Relaxed structures from a DFT study of interstitial H in a stack of monoclinic HfO2(001) between TaC(001) electrodes

They can include metastable forms and reference structures, such as a clean host or a free molecule. Learned potentials proposed many of the starting structures, and made any amorphous part.

A periodic cell (C65HHf60O120Ta65), relaxed in r2SCAN:
311
Lattice="11.465 0 0 0.1213 11.555 0 0.0955 0.932 28.1631" pbc="T T T"
Ta 11.37 0.484 0.04
C 10.892 2.717 0.014
C 3.847 3.558 0.002
C 1.229 5.371 0.004
Ta 5.172 8.567 0.04
Ta 9.783 9.39 0.021
Ta 2.619 10.274 0.003
C 9.171 0.064 0.061
Ta 4.253 1.344 0.079
Ta 8.792 2.339 0.095
Ta 1.611 3.15 0.091
Ta 6.1 3.956 0.092
Ta 3.385 5.718 0.051
Ta 7.96 6.656 0.06
Ta 0.873 7.583 0.055
C 4.871 10.709 0.087
Ta 7.12 11.211 0.094
Ta 10.517 4.985 0.201
Ta 5.633 6.251 2.136
C 11.36 0.491 2.228
Ta 2.092 0.924 2.208
C 4.306 1.365 2.228
Ta 6.543 1.822 2.197
Ta 10.909 2.668 2.246
C 1.668 3.147 2.238
Ta 3.891 3.591 2.24
C 6.084 4.037 2.246
C 10.512 4.943 2.248
C 3.469 5.814 2.217
C 7.878 6.718 2.21
Ta 10.112 7.209 2.246
C 0.85 7.6 2.226
Ta 3.045 8.038 2.217
C 5.271 8.49 2.206
Ta 7.507 8.932 2.16
C 9.693 9.386 2.214
Ta 0.424 9.841 2.229
C 2.644 10.26 2.21
C 7.069 11.151 2.241
C 8.731 2.27 2.256
Ta 8.252 4.511 2.268
Ta 1.313 5.38 2.262
Ta 4.847 10.7 2.257
Ta 9.296 11.576 2.251
C 2.102 0.932 4.443
Ta 4.319 1.371 4.439
C 6.516 1.822 4.448
Ta 1.648 3.15 4.446
C 3.88 3.593 4.447
Ta 6.099 4.058 4.439
C 8.306 4.495 4.447
Ta 3.483 5.823 4.433
C 5.674 6.264 4.431
Ta 7.868 6.722 4.441
C 3.055 8.035 4.419
Ta 5.274 8.48 4.448
C 7.481 8.931 4.441
C 0.437 9.827 4.433
C 4.848 10.706 4.444
Ta 7.058 11.141 4.448
Ta 11.374 0.509 4.457
Ta 8.721 2.274 4.46
C 10.935 2.712 4.494
Ta 10.517 4.933 4.455
C 1.255 5.372 4.465
C 10.098 7.16 4.468
Ta 0.849 7.589 4.473
Ta 9.689 9.373 4.457
Ta 2.635 10.257 4.458
C 9.274 11.609 4.454
C 6.084 4.043 6.645
Ta 8.308 4.502 6.629
C 7.884 6.71 6.644
Ta 3.072 7.993 6.618
Ta 0.386 9.826 6.631
Ta 4.896 10.702 6.63
C 7.07 11.164 6.641
C 11.367 0.491 6.689
Ta 2.123 0.982 6.676
C 4.305 1.375 6.653
Ta 6.493 1.83 6.698
C 8.726 2.274 6.663
C 1.674 3.156 6.696
Ta 3.852 3.611 6.654
C 10.512 4.942 6.693
Ta 1.266 5.342 6.679
C 3.466 5.813 6.676
Ta 5.685 6.263 6.721
Ta 10.055 7.175 6.709
C 0.834 7.591 6.667
C 5.274 8.486 6.658
Ta 7.504 8.943 6.733
C 9.684 9.388 6.653
C 2.643 10.257 6.659
Ta 9.269 11.592 6.661
Ta 10.943 2.713 6.784
Ta 2.629 10.175 8.713
Ta 11.427 0.482 8.838
Ta 4.259 1.284 8.823
Ta 8.719 2.298 8.811
Ta 6.043 3.987 8.801
C 8.29 4.487 8.828
Ta 7.874 6.57 8.81
Ta 0.865 7.599 8.81
C 3.044 8.017 8.843
Ta 5.223 8.561 8.799
Ta 9.76 9.49 8.811
Ta 7.085 11.257 8.794
C 2.152 0.934 8.932
C 6.486 1.841 8.921
Ta 1.701 3.192 8.895
C 3.858 3.593 8.861
Ta 10.527 4.932 8.852
Ta 3.427 5.851 8.871
C 0.461 9.823 8.856
C 4.837 10.687 8.904
C 9.303 11.63 8.902
C 1.251 5.379 8.968
C 5.667 6.239 8.966
C 10.022 7.142 9.004
C 7.506 9.008 8.964
C 10.906 2.71 9.159
O 4.404 1.453 10.947
O 7.818 6.516 10.922
O 0.295 7.708 10.905
O 8.418 2.435 10.972
O 5.695 8.393 10.954
O 9.681 9.633 11.007
O 0.94 11.644 10.994
Hf 6.421 1.884 11.1
O 1.701 2.954 11.141
O 6.044 3.998 11.124
O 3.712 5.692 11.055
Hf 5.796 6.024 11.112
Hf 7.549 9.448 11.141
O 7.085 11.377 11.051
O 10.318 5.045 11.287
Hf 9.797 6.999 11.325
O 2.952 8.761 11.291
Hf 10.22 3.002 11.37
Hf 2.544 1.06 11.608
Hf 10.951 10.841 12
Hf 2.69 4.387 12.203
Hf 1.558 7.94 12.315
O 10.291 1.178 12.411
Hf 4.513 9.114 12.413
O 8.439 8.247 12.582
O 3.62 10.936 12.639
O 1.683 6.009 12.782
O 3.258 2.515 13.188
O 5.427 7.237 13.228
O 0.783 9.64 13.189
O 6.392 9.826 13.306
O 1.494 0.654 13.503
O 9.212 3.148 13.484
O 11.023 7.316 13.503
O 6.017 1.575 13.558
O 4.177 4.856 13.65
O 1.05 3.876 13.794
O 8.108 6.064 13.917
O 3.221 8.481 13.914
O 10.13 10.767 13.93
Hf 7.306 7.865 14.163
Hf 9.533 1.257 14.323
Hf 4.906 3.117 14.408
Hf 2.458 10.564 14.359
Hf 0.427 5.724 14.463
Hf 1.693 2.244 14.749
Hf 6.218 11.368 14.66
Hf 8.488 4.425 14.848
Hf 4.132 6.66 14.813
Hf 10.818 9.029 14.812
O 11.173 1.785 15.214
O 6.544 3.998 15.23
O 4.288 11.09 15.172
O 2.082 6.344 15.311
O 8.858 8.621 15.274
O 8.148 11.701 15.504
O 10.452 4.751 15.703
O 3.565 2.478 15.784
O 5.968 7.027 15.806
O 1.269 9.4 15.772
O 6.546 9.627 16.007
O 8.884 2.547 16.065
O 11.267 7.194 16.128
O 2.073 11.868 16.063
O 4.328 4.998 16.236
O 5.793 1.049 16.438
O 1.296 3.292 16.592
O 3.668 7.875 16.554
O 10.467 10.144 16.598
O 8.213 5.507 16.711
Hf 8.408 9.944 16.841
Hf 3.826 0.574 17.014
Hf 10.759 2.865 17.009
Hf 1.689 7.535 17.039
Hf 6.188 5.226 17.094
Hf 7.51 1.64 17.351
Hf 9.986 6.125 17.41
Hf 5.382 8.529 17.394
Hf 0.781 10.803 17.411
Hf 3.022 3.944 17.469
O 11.207 1.054 17.772
O 9.126 8.085 17.831
O 4.47 10.347 17.811
O 6.68 3.421 17.881
O 2.139 5.768 17.912
O 8.548 11.518 18.235
H 9.863 8.48 18.321
O 3.883 2.22 18.366
O 10.848 4.519 18.363
O 6.299 6.853 18.441
O 1.722 9.14 18.415
O 7.108 9.387 18.609
O 2.474 11.693 18.625
O 9.286 2.488 18.652
O 4.756 4.771 18.824
O 11.595 7.111 18.751
O 6.477 1.266 19.186
O 4.314 8.199 19.226
O 1.966 3.627 19.269
O 8.915 5.937 19.308
O 11.232 10.501 19.251
Hf 10.131 0.752 19.585
Hf 3.376 10.016 19.631
Hf 5.626 3.076 19.711
Hf 1.08 5.438 19.7
Hf 7.893 7.705 19.726
Hf 2.39 1.767 19.995
Hf 9.35 4.098 20.04
Hf 7.103 11.03 20.009
Hf 4.804 6.45 20.136
Hf 0.229 8.725 20.162
O 0.378 1.48 20.378
O 9.655 8.505 20.353
O 5.115 10.702 20.43
O 7.374 3.683 20.548
O 2.823 6.056 20.546
O 4.268 2.08 20.94
O 8.976 11.255 20.863
O 11.228 4.384 20.982
O 6.702 6.664 21.085
O 2.118 9.022 21.076
O 9.581 2.188 21.243
O 2.808 11.483 21.198
O 7.348 9.167 21.261
O 0.582 6.833 21.393
O 5.168 4.477 21.537
O 2.009 2.789 21.839
O 4.415 7.588 21.843
O 6.743 12.167 21.865
O 9.031 4.941 21.971
O 11.266 9.72 21.985
Hf 4.724 11.804 22.209
Hf 11.459 2.474 22.263
Hf 9.207 9.49 22.268
Hf 7.082 4.744 22.398
Hf 2.473 7.173 22.353
Hf 8.308 1.437 22.645
Hf 3.668 3.466 22.634
Hf 10.798 5.715 22.73
Hf 1.566 10.536 22.695
O 9.642 7.468 22.781
Hf 6.143 8.161 22.799
O 0.603 12.283 23.085
O 3.144 5.421 23.155
O 5.291 10.084 23.183
O 9.181 11.282 23.44
O 4.538 1.86 23.52
O 7.25 3.037 23.483
O 0.216 4.031 23.568
O 6.942 6.345 23.707
O 2.429 8.828 23.737
O 3.236 11.418 23.705
O 9.936 2.145 23.856
O 7.847 9.001 23.865
O 1.045 6.652 24.058
O 4.967 7.923 24.431
O 2.774 3.325 24.528
O 9.821 5.398 24.605
Hf 8.801 7.133 24.647
O 0.603 10.345 24.602
Hf 4.056 9.774 24.828
Hf 10.702 11.805 24.825
Hf 2.272 5.234 25.049
Hf 3.238 1.454 25.207
Hf 0.696 8.437 25.163
O 10.306 8.18 25.264
Hf 10.626 3.546 25.441
Hf 6.774 2.715 25.943
Hf 5.676 6.683 25.907
Hf 7.617 10.155 25.908
O 7.248 12.168 25.927
O 11.392 1.66 25.977
O 6.196 4.763 25.994
O 3.599 6.355 25.999
O 4.762 2.141 26.122
O 8.762 3.165 26.118
O 0.92 4.361 26.133
O 7.558 7.756 26.098
O 5.583 9.809 26.077
O 9.627 10.64 26.05
O 3.105 11.171 26.088
C 2.212 1.873 28
C 6.641 2.738 28.133
C 5.73 7.142 28.069
C 10.191 8.091 28.149
C 3.169 8.966 28.071
C 7.595 9.907 28.083
C 0.549 10.763 28.092
C 8.418 5.441 28.154

A periodic cell (C65HHf60O120Ta65), relaxed in r2SCAN:
311
Lattice="11.465 0 0 0.1213 11.555 0 0.0955 0.932 28.1631" pbc="T T T"
Ta 11.367 0.484 0.029
C 10.888 2.725 0.029
C 3.845 3.559 0.004
C 1.226 5.375 0.006
Ta 3.386 5.729 0.036
Ta 5.181 8.579 0.025
Ta 9.774 9.391 0.005
C 9.164 0.07 0.064
Ta 4.245 1.347 0.071
Ta 8.793 2.343 0.085
Ta 1.607 3.159 0.084
Ta 6.095 3.947 0.079
Ta 7.953 6.664 0.051
Ta 0.868 7.587 0.068
C 4.869 10.711 0.087
Ta 7.12 11.224 0.086
Ta 10.516 4.989 0.205
Ta 5.635 6.245 2.136
C 11.357 0.493 2.228
Ta 2.083 0.924 2.221
C 4.304 1.368 2.223
Ta 6.542 1.835 2.198
C 1.666 3.149 2.236
Ta 3.892 3.59 2.238
C 6.08 4.041 2.242
C 3.466 5.816 2.21
C 7.873 6.72 2.208
C 0.848 7.601 2.224
Ta 3.053 8.043 2.214
C 5.271 8.492 2.199
Ta 7.497 8.923 2.162
C 9.688 9.387 2.208
Ta 0.425 9.851 2.232
C 2.641 10.262 2.204
C 7.067 11.154 2.233
Ta 9.3 11.569 2.249
C 8.728 2.274 2.254
Ta 10.91 2.66 2.254
Ta 8.246 4.522 2.27
C 10.509 4.944 2.252
Ta 1.312 5.377 2.263
Ta 10.098 7.218 2.251
Ta 4.837 10.708 2.258
C 2.098 0.932 4.443
Ta 4.32 1.369 4.439
C 6.513 1.822 4.448
Ta 1.647 3.16 4.446
C 3.877 3.594 4.447
Ta 6.097 4.052 4.441
Ta 3.481 5.829 4.432
C 5.672 6.265 4.433
Ta 7.865 6.72 4.441
C 3.052 8.035 4.42
Ta 5.274 8.485 4.45
C 7.478 8.932 4.439
C 0.433 9.825 4.435
C 4.845 10.706 4.442
Ta 7.054 11.147 4.448
Ta 11.368 0.509 4.458
Ta 8.715 2.273 4.466
C 10.931 2.713 4.494
C 8.303 4.494 4.452
Ta 10.511 4.932 4.462
C 1.253 5.373 4.465
C 10.094 7.159 4.468
Ta 0.843 7.585 4.469
Ta 9.682 9.374 4.46
Ta 2.636 10.247 4.461
C 9.27 11.61 4.457
Ta 8.298 4.497 6.635
Ta 3.068 7.985 6.619
Ta 0.381 9.827 6.633
Ta 4.893 10.694 6.628
C 7.065 11.162 6.647
C 11.364 0.491 6.693
Ta 2.113 0.985 6.661
C 4.301 1.373 6.657
Ta 6.495 1.827 6.699
C 8.721 2.272 6.671
C 1.672 3.155 6.7
Ta 3.853 3.618 6.656
C 6.08 4.043 6.655
C 10.509 4.941 6.702
Ta 1.27 5.343 6.679
C 3.464 5.811 6.68
Ta 5.675 6.264 6.721
C 7.879 6.709 6.657
Ta 10.055 7.173 6.702
C 0.83 7.591 6.668
C 5.272 8.484 6.661
Ta 7.5 8.946 6.728
C 9.68 9.386 6.657
C 2.639 10.253 6.662
Ta 9.266 11.593 6.666
Ta 10.938 2.711 6.78
Ta 2.63 10.167 8.716
Ta 11.432 0.488 8.848
Ta 4.242 1.284 8.828
Ta 8.729 2.287 8.819
Ta 6.04 3.979 8.817
C 8.287 4.49 8.835
Ta 7.886 6.58 8.834
Ta 0.848 7.594 8.821
C 3.039 8.011 8.841
Ta 5.231 8.552 8.808
Ta 9.745 9.484 8.819
Ta 7.068 11.256 8.804
C 2.147 0.93 8.903
C 6.482 1.839 8.934
Ta 1.687 3.192 8.91
C 3.86 3.587 8.854
Ta 10.523 4.932 8.858
Ta 3.421 5.847 8.887
C 0.455 9.82 8.857
C 4.83 10.685 8.901
C 9.298 11.627 8.911
C 1.248 5.375 8.969
C 5.669 6.234 8.981
C 10.025 7.138 8.993
C 7.499 9.005 8.965
C 10.901 2.709 9.172
O 4.395 1.44 10.936
O 7.814 6.536 10.92
O 0.282 7.694 10.899
O 5.676 8.4 10.949
O 8.389 2.424 10.962
O 3.71 5.669 11.043
O 9.664 9.593 10.993
O 0.947 11.67 10.98
O 1.75 2.957 11.11
O 6.046 3.999 11.124
O 7.084 11.371 11.055
Hf 6.392 1.864 11.159
Hf 5.778 6.022 11.165
Hf 7.526 9.433 11.184
O 10.293 5.056 11.325
O 2.935 8.763 11.283
Hf 10.156 3.014 11.446
Hf 9.798 7.016 11.425
Hf 2.545 1.047 11.673
Hf 10.94 10.838 11.969
Hf 2.678 4.374 12.248
Hf 1.547 7.945 12.326
O 10.313 1.185 12.397
Hf 4.491 9.109 12.431
O 8.419 8.246 12.598
O 3.612 10.93 12.64
O 1.697 6.024 12.793
O 3.243 2.494 13.192
O 5.402 7.213 13.206
O 0.758 9.65 13.177
O 6.384 9.802 13.289
O 10.99 7.304 13.447
O 1.49 0.637 13.517
O 5.996 1.56 13.498
O 9.202 3.133 13.461
O 4.188 4.825 13.641
O 1.064 3.879 13.788
O 10.05 10.751 13.824
O 8.097 6.066 13.914
O 3.194 8.471 13.907
Hf 7.282 7.866 14.216
Hf 9.529 1.231 14.338
Hf 4.908 3.091 14.434
Hf 2.446 10.55 14.41
Hf 0.407 5.734 14.478
Hf 6.238 11.353 14.688
Hf 1.671 2.231 14.779
Hf 4.108 6.641 14.842
Hf 10.796 9.067 14.801
Hf 8.494 4.425 14.858
O 11.168 1.784 15.21
O 6.55 3.973 15.2
O 8.879 8.592 15.245
O 4.289 11.039 15.177
O 2.063 6.342 15.329
O 8.114 11.772 15.456
O 10.453 4.748 15.674
O 3.543 2.455 15.784
O 5.966 7.009 15.787
O 1.239 9.366 15.768
O 6.605 9.595 16.005
O 8.891 2.549 16.055
O 11.235 7.195 16.091
O 2.056 11.821 16.077
O 4.339 4.966 16.213
O 5.769 1.062 16.397
O 10.394 10.349 16.416
O 1.289 3.291 16.596
O 3.668 7.862 16.556
O 8.21 5.437 16.715
Hf 8.476 9.781 16.94
Hf 10.747 2.876 17.024
Hf 3.92 12.108 17.023
Hf 6.197 5.201 17.098
Hf 1.63 7.564 17.07
Hf 7.525 1.585 17.316
Hf 9.94 6.215 17.439
Hf 5.377 8.525 17.404
Hf 3.022 3.945 17.467
Hf 0.689 10.709 17.483
O 11.182 1.055 17.777
O 6.672 3.379 17.849
O 8.956 7.99 17.79
O 4.515 10.358 17.82
O 2.178 5.768 17.907
H 11.294 9.009 17.967
O 8.567 11.477 18.243
O 3.901 2.216 18.36
O 10.823 4.513 18.369
O 6.289 6.825 18.43
O 1.944 9.13 18.431
O 9.254 2.493 18.648
O 7.067 9.405 18.646
O 2.501 11.704 18.632
O 4.777 4.755 18.821
O 0.181 6.998 18.753
O 6.484 1.243 19.159
O 1.993 3.617 19.264
O 8.922 5.936 19.343
O 4.391 8.216 19.259
O 11.424 10.688 19.443
Hf 10.145 0.802 19.602
Hf 3.394 10.016 19.642
Hf 5.646 3.051 19.68
Hf 1.115 5.416 19.701
Hf 7.95 7.733 19.659
Hf 2.405 1.761 19.982
Hf 9.37 4.098 20.025
Hf 0.192 8.744 19.977
Hf 7.123 11.027 20.007
Hf 4.845 6.449 20.126
O 9.666 8.566 20.336
O 0.386 1.601 20.366
O 2.855 6.062 20.543
O 5.144 10.723 20.455
O 7.38 3.676 20.552
O 4.283 2.088 20.943
O 8.988 11.294 20.893
O 11.238 4.387 20.996
O 6.727 6.67 21.092
O 2.104 9.016 21.06
O 2.81 11.491 21.203
O 9.594 2.212 21.254
O 7.371 9.178 21.273
O 0.589 6.819 21.381
O 5.181 4.493 21.546
O 4.432 7.6 21.848
O 2.034 2.8 21.854
O 6.752 12.212 21.872
O 9.043 4.938 21.984
O 11.27 9.698 21.998
Hf 9.241 9.505 22.248
Hf 4.738 11.818 22.191
Hf 11.487 2.502 22.253
Hf 2.467 7.199 22.302
Hf 7.093 4.762 22.376
Hf 8.316 1.448 22.634
Hf 3.691 3.488 22.621
Hf 1.55 10.521 22.645
Hf 10.812 5.734 22.698
O 9.633 7.468 22.773
Hf 6.168 8.161 22.758
O 3.134 5.431 23.147
O 0.592 12.283 23.065
O 5.324 10.101 23.188
O 4.569 1.881 23.527
O 7.256 3.054 23.53
O 9.167 11.305 23.47
O 0.242 4.064 23.581
O 6.943 6.354 23.725
O 2.441 8.845 23.732
O 3.254 11.429 23.691
O 9.959 2.17 23.864
O 7.862 9.019 23.891
O 1.042 6.68 24.055
O 4.98 7.934 24.423
O 2.789 3.332 24.534
O 9.83 5.408 24.626
Hf 8.814 7.14 24.631
O 0.614 10.356 24.602
Hf 4.075 9.784 24.786
Hf 10.718 11.82 24.8
Hf 2.257 5.243 25.017
Hf 3.274 1.461 25.154
Hf 0.709 8.454 25.154
O 10.322 8.189 25.263
Hf 10.627 3.564 25.407
Hf 7.625 10.167 25.847
Hf 6.781 2.729 25.875
Hf 5.684 6.692 25.87
O 7.246 12.173 25.913
O 11.372 1.662 26.003
O 6.191 4.763 25.993
O 3.599 6.347 25.997
O 4.774 2.148 26.136
O 8.761 3.172 26.127
O 0.93 4.35 26.141
O 7.57 7.743 26.106
O 5.591 9.805 26.083
O 9.629 10.653 26.061
O 3.122 11.19 26.084
C 2.209 1.875 28.023
C 6.644 2.739 28.12
C 5.726 7.142 28.063
C 3.166 8.97 28.07
C 7.597 9.915 28.07
C 0.545 10.767 28.093
Ta 2.717 11.202 28.142
C 8.416 5.442 28.16
C 10.19 8.093 28.152

A periodic cell (C65HHf60O120Ta65), relaxed in r2SCAN:
311
Lattice="11.465 0 0 0.1213 11.555 0 0.0955 0.932 28.1631" pbc="T T T"
Ta 11.356 0.486 0.029
C 10.873 2.726 0.027
C 3.83 3.558 0.008
C 1.211 5.376 0.003
Ta 3.367 5.734 0.033
Ta 7.939 6.662 0.047
Ta 0.846 7.585 0.047
Ta 5.166 8.58 0.014
C 9.149 0.072 0.064
Ta 4.229 1.348 0.066
Ta 8.777 2.341 0.084
Ta 1.598 3.161 0.082
Ta 6.077 3.946 0.077
C 4.854 10.713 0.086
Ta 7.102 11.229 0.085
Ta 10.502 4.987 0.199
Ta 5.624 6.247 2.134
C 11.346 0.494 2.227
Ta 2.07 0.927 2.221
C 4.292 1.368 2.221
Ta 6.531 1.836 2.198
C 1.654 3.15 2.235
Ta 3.881 3.592 2.238
C 6.069 4.042 2.24
C 10.498 4.946 2.246
C 3.454 5.817 2.207
C 7.861 6.721 2.206
Ta 10.085 7.218 2.24
C 0.835 7.602 2.207
Ta 3.041 8.043 2.209
C 5.258 8.492 2.194
Ta 7.483 8.922 2.159
C 9.676 9.387 2.204
Ta 0.415 9.851 2.226
C 2.629 10.263 2.198
C 7.055 11.154 2.231
Ta 9.291 11.57 2.248
C 8.717 2.275 2.253
Ta 10.898 2.662 2.252
Ta 8.234 4.523 2.269
Ta 1.298 5.378 2.26
Ta 4.824 10.707 2.256
C 2.091 0.933 4.442
Ta 4.313 1.369 4.44
C 6.505 1.823 4.447
Ta 1.64 3.161 4.444
C 3.869 3.595 4.446
Ta 6.088 4.055 4.439
C 8.295 4.495 4.449
Ta 3.472 5.832 4.429
C 5.663 6.267 4.431
Ta 7.858 6.722 4.439
C 3.043 8.037 4.415
Ta 5.264 8.485 4.447
C 7.47 8.933 4.437
C 0.425 9.826 4.43
C 4.837 10.707 4.439
Ta 7.047 11.147 4.445
Ta 11.36 0.51 4.456
Ta 8.707 2.275 4.463
C 10.924 2.714 4.493
Ta 10.504 4.936 4.456
C 1.245 5.375 4.462
C 10.087 7.161 4.463
Ta 0.834 7.587 4.463
Ta 9.676 9.373 4.457
Ta 2.627 10.247 4.458
C 9.262 11.611 4.453
Ta 8.297 4.499 6.632
Ta 3.063 7.985 6.615
Ta 0.376 9.827 6.628
Ta 4.892 10.698 6.624
C 7.062 11.163 6.644
C 11.36 0.493 6.69
Ta 2.111 0.988 6.66
C 4.298 1.375 6.655
Ta 6.489 1.829 6.697
C 8.717 2.273 6.669
C 1.668 3.157 6.699
Ta 3.848 3.619 6.654
C 6.077 4.044 6.653
C 10.505 4.943 6.697
Ta 1.263 5.343 6.677
C 3.46 5.813 6.678
Ta 5.675 6.263 6.721
C 7.876 6.71 6.654
Ta 10.05 7.172 6.706
C 0.826 7.592 6.663
C 5.268 8.486 6.662
Ta 7.499 8.946 6.729
C 9.677 9.387 6.655
C 2.635 10.255 6.657
Ta 9.258 11.593 6.662
Ta 10.935 2.715 6.781
Ta 2.628 10.173 8.708
Ta 11.429 0.49 8.842
Ta 4.244 1.287 8.823
Ta 8.727 2.288 8.817
Ta 6.041 3.979 8.815
C 8.285 4.489 8.832
Ta 7.882 6.577 8.83
Ta 0.852 7.597 8.816
C 3.038 8.016 8.837
Ta 5.226 8.556 8.806
Ta 9.75 9.49 8.816
Ta 7.067 11.254 8.802
C 2.147 0.933 8.906
C 6.484 1.838 8.932
Ta 1.687 3.193 8.905
C 3.858 3.59 8.854
Ta 10.521 4.929 8.861
Ta 3.424 5.848 8.883
C 0.456 9.824 8.853
C 4.83 10.686 8.9
C 9.297 11.63 8.902
C 1.248 5.377 8.964
C 5.669 6.235 8.979
C 10.025 7.14 8.999
C 7.504 9.008 8.965
C 10.902 2.708 9.172
O 4.403 1.447 10.936
O 7.824 6.521 10.923
O 0.298 7.695 10.902
O 5.706 8.392 10.949
O 8.4 2.426 10.973
O 9.682 9.63 11
O 0.952 11.673 10.982
Hf 6.404 1.862 11.15
O 1.747 2.962 11.125
O 6.048 3.993 11.126
O 3.717 5.669 11.051
O 7.083 11.365 11.051
Hf 5.792 6.018 11.157
Hf 7.555 9.435 11.177
O 10.307 5.044 11.298
O 2.986 8.724 11.288
Hf 10.177 3.003 11.435
Hf 9.812 6.999 11.398
Hf 2.552 1.059 11.657
Hf 10.968 10.838 11.993
Hf 2.705 4.371 12.252
Hf 1.582 7.923 12.314
O 10.317 1.18 12.413
Hf 4.536 9.102 12.431
O 8.456 8.237 12.591
O 3.625 10.919 12.609
O 1.693 5.998 12.789
O 3.272 2.492 13.197
O 5.444 7.204 13.212
O 0.799 9.629 13.158
O 6.421 9.799 13.312
O 1.511 0.645 13.512
O 6.043 1.554 13.519
O 9.258 3.149 13.492
O 11.012 7.283 13.462
O 4.212 4.828 13.655
O 1.085 3.869 13.828
O 8.143 6.056 13.934
O 3.241 8.471 13.908
O 10.127 10.757 13.884
Hf 7.327 7.85 14.212
Hf 9.567 1.245 14.36
Hf 4.952 3.088 14.424
Hf 2.503 10.553 14.361
Hf 0.428 5.723 14.493
Hf 6.304 11.345 14.722
Hf 1.708 2.231 14.796
Hf 4.152 6.644 14.846
Hf 10.827 9.024 14.785
Hf 8.534 4.423 14.899
O 6.577 3.984 15.221
O 4.334 11.071 15.158
O 11.207 1.739 15.276
O 2.096 6.349 15.316
O 8.902 8.585 15.262
O 8.192 11.764 15.492
O 10.496 4.746 15.724
O 1.309 9.391 15.731
O 3.594 2.472 15.787
O 5.996 7.029 15.806
O 2.113 11.852 16.044
O 8.937 2.556 16.089
O 11.285 7.212 16.111
O 6.641 9.616 16.053
O 4.363 5 16.242
O 5.83 1.045 16.433
O 10.499 10.163 16.494
O 3.686 7.878 16.559
O 1.328 3.229 16.659
O 8.24 5.457 16.742
Hf 3.867 0.574 17.02
Hf 8.517 9.758 16.993
Hf 10.775 2.838 17.096
Hf 6.226 5.199 17.123
Hf 1.688 7.54 17.058
Hf 0.809 10.783 17.328
Hf 7.596 1.576 17.383
Hf 5.408 8.524 17.424
Hf 3.059 3.953 17.493
Hf 9.975 6.221 17.478
O 11.219 0.948 17.839
O 4.481 10.343 17.806
O 6.716 3.382 17.876
O 2.161 5.774 17.892
O 9 7.986 17.852
O 8.581 11.442 18.277
O 3.921 2.214 18.366
O 10.87 4.521 18.391
O 1.659 9.223 18.416
O 6.292 6.831 18.461
O 2.49 11.72 18.599
O 9.321 2.437 18.666
O 0.186 7.14 18.731
O 7.075 9.372 18.679
O 4.795 4.752 18.827
H 10.849 10.189 18.756
O 6.499 1.231 19.18
O 4.302 8.202 19.221
O 2.081 3.696 19.312
O 8.958 5.904 19.388
Hf 3.374 10.037 19.63
Hf 5.664 3.045 19.699
Hf 1.087 5.472 19.691
Hf 7.975 7.707 19.718
Hf 10.454 12.118 19.713
Hf 2.407 1.791 19.98
Hf 9.39 4.024 20.04
Hf 7.146 11.01 20.036
Hf 4.828 6.451 20.133
Hf 0.188 8.821 20.185
O 0.385 1.816 20.268
O 9.67 8.577 20.427
O 5.133 10.695 20.432
O 2.835 6.092 20.529
O 7.396 3.64 20.576
O 0.355 10.848 20.585
O 4.294 2.104 20.949
O 9.006 11.191 20.93
O 11.246 4.427 21.008
O 6.73 6.637 21.109
O 2.162 8.983 21.061
O 2.86 11.52 21.163
O 9.612 2.122 21.261
O 7.347 9.145 21.301
O 0.56 6.851 21.359
O 5.185 4.492 21.541
O 4.435 7.585 21.845
O 2.042 2.764 21.883
O 6.76 12.193 21.868
O 9.059 4.809 22.034
Hf 11.478 2.552 22.241
Hf 4.726 11.81 22.18
Hf 2.456 7.222 22.309
Hf 9.219 9.463 22.349
Hf 7.095 4.759 22.386
O 11.268 9.316 22.387
Hf 1.443 10.591 22.534
Hf 3.695 3.49 22.624
Hf 8.31 1.456 22.657
Hf 10.784 5.752 22.704
O 9.444 7.343 22.746
Hf 6.15 8.148 22.773
O 0.508 12.312 23.021
O 3.115 5.433 23.131
O 5.299 10.099 23.182
O 4.566 1.87 23.526
O 9.142 11.307 23.5
O 7.221 3.047 23.556
O 0.237 4.085 23.593
O 3.201 11.439 23.647
O 2.417 8.853 23.718
O 6.899 6.333 23.76
O 9.936 2.195 23.882
O 7.814 9.015 23.921
O 1.005 6.697 24.02
O 4.939 7.935 24.424
O 2.79 3.346 24.533
O 0.659 10.455 24.631
O 9.843 5.416 24.671
Hf 8.776 7.105 24.665
Hf 4.023 9.794 24.757
Hf 10.7 11.834 24.818
Hf 2.219 5.254 24.994
Hf 3.261 1.463 25.128
O 10.265 8.267 25.118
Hf 0.666 8.521 25.058
Hf 10.616 3.565 25.42
Hf 7.589 10.169 25.847
Hf 6.76 2.731 25.865
Hf 5.646 6.689 25.863
O 7.222 12.176 25.92
O 11.366 1.672 26.013
O 6.172 4.763 26.002
O 3.573 6.326 25.994
O 4.754 2.15 26.136
O 8.741 3.174 26.133
O 0.934 4.338 26.147
O 7.535 7.738 26.12
O 5.558 9.798 26.075
O 9.605 10.661 26.07
O 3.126 11.207 26.075
C 2.196 1.876 28.031
C 6.628 2.741 28.121
C 5.705 7.14 28.063
C 10.174 8.093 28.127
C 3.148 8.97 28.062
C 7.577 9.916 28.07
C 0.531 10.77 28.088
Ta 2.706 11.2 28.133
C 8.4 5.442 28.158
Ta 9.853 10.327 28.158
